Relaxed crystal structures

BaV13O18 (R-3), relaxed in HSE06:
{"group": "R-3", "cell": {"a": 12.804, "c": 7.182}, "sites": [["Ba", "3a", 0, 0, 0], ["V", "3b", 0, 0, 0.5], ["V", "18f", 0.0547, 0.4331, 0.5081], ["V", "18f", 0.0718, 0.5633, 0.1636], ["O", "18f", 0.0209, 0.1413, 0.6566], ["O", "18f", 0.0446, 0.4134, 0.0184], ["O", "18f", 0.0661, 0.5632, 0.6732]]}

LaAl7V6O18 (R-3), relaxed in HSE06:
{"group": "R-3", "cell": {"a": 12.481, "c": 6.847}, "sites": [["La", "3a", 0, 0, 0], ["Al", "3b", 0, 0, 0.5], ["Al", "18f", 0.0626, 0.4315, 0.5171], ["V", "18f", 0.0724, 0.5593, 0.1573], ["O", "18f", 0.0168, 0.1333, 0.6821], ["O", "18f", 0.0332, 0.3936, 0.0167], ["O", "18f", 0.0676, 0.5632, 0.6517]]}

LaNi6Cr7O18 (R-3), relaxed in HSE06:
{"group": "R-3", "cell": {"a": 12.651, "c": 6.894}, "sites": [["La", "3a", 0, 0, 0], ["Cr", "3b", 0, 0, 0.5], ["Cr", "18f", 0.0584, 0.4272, 0.5085], ["Ni", "18f", 0.0732, 0.5622, 0.1634], ["O", "18f", 0.017, 0.1363, 0.6728], ["O", "18f", 0.0406, 0.4065, 0.0106], ["O", "18f", 0.0656, 0.5627, 0.6597]]}

BaNi6Cr6GeO18 (R-3), relaxed in HSE06:
{"group": "R-3", "cell": {"a": 12.697, "c": 6.996}, "sites": [["Ba", "3a", 0, 0, 0], ["Ge", "3b", 0, 0, 0.5], ["Cr", "18f", 0.0586, 0.4272, 0.5085], ["Ni", "18f", 0.0716, 0.5618, 0.1642], ["O", "18f", 0.0165, 0.1343, 0.6551], ["O", "18f", 0.0392, 0.4043, 0.0083], ["O", "18f", 0.0615, 0.5609, 0.6588]]}

SrNi6Al6TiO18 (R-3), relaxed in HSE06:
{"group": "R-3", "cell": {"a": 12.376, "c": 6.862}, "sites": [["Sr", "3a", 0, 0, 0], ["Ti", "3b", 0, 0, 0.5], ["Al", "18f", 0.0617, 0.4298, 0.5168], ["Ni", "18f", 0.0701, 0.5602, 0.1625], ["O", "18f", 0.0161, 0.1372, 0.6726], ["O", "18f", 0.0348, 0.3989, 0.0175], ["O", "18f", 0.0648, 0.5619, 0.6518]]}

SrNi6PtAl6O18 (R-3), relaxed in HSE06:
{"group": "R-3", "cell": {"a": 12.448, "c": 6.877}, "sites": [["Sr", "3a", 0, 0, 0], ["Pt", "3b", 0, 0, 0.5], ["Al", "18f", 0.0601, 0.4288, 0.5193], ["Ni", "18f", 0.0676, 0.5588, 0.1619], ["O", "18f", 0.0159, 0.1403, 0.6704], ["O", "18f", 0.0344, 0.3978, 0.0193], ["O", "18f", 0.0652, 0.5624, 0.6505]]}

LaCr7V6O18 (R3), relaxed in HSE06:
{"group": "R3", "cell": {"a": 12.628, "c": 7.123}, "sites": [["La", "3a", 0, 0, 0], ["Cr", "3a", 0, 0, 0.4597], ["Cr", "9b", 0.0368, 0.2727, 0.7774], ["Cr", "9b", 0.0949, 0.7036, 0.7669], ["V", "9b", 0.0661, 0.5519, 0.0998], ["V", "9b", 0.183, 0.4069, 0.1058], ["O", "9b", 0.0177, 0.1388, 0.6067], ["O", "9b", 0.0283, 0.2946, 0.2771], ["O", "9b", 0.0683, 0.565, 0.5977], ["O", "9b", 0.0686, 0.6932, 0.2624], ["O", "9b", 0.1325, 0.1215, 0.2633], ["O", "9b", 0.1717, 0.4047, 0.6185]]}
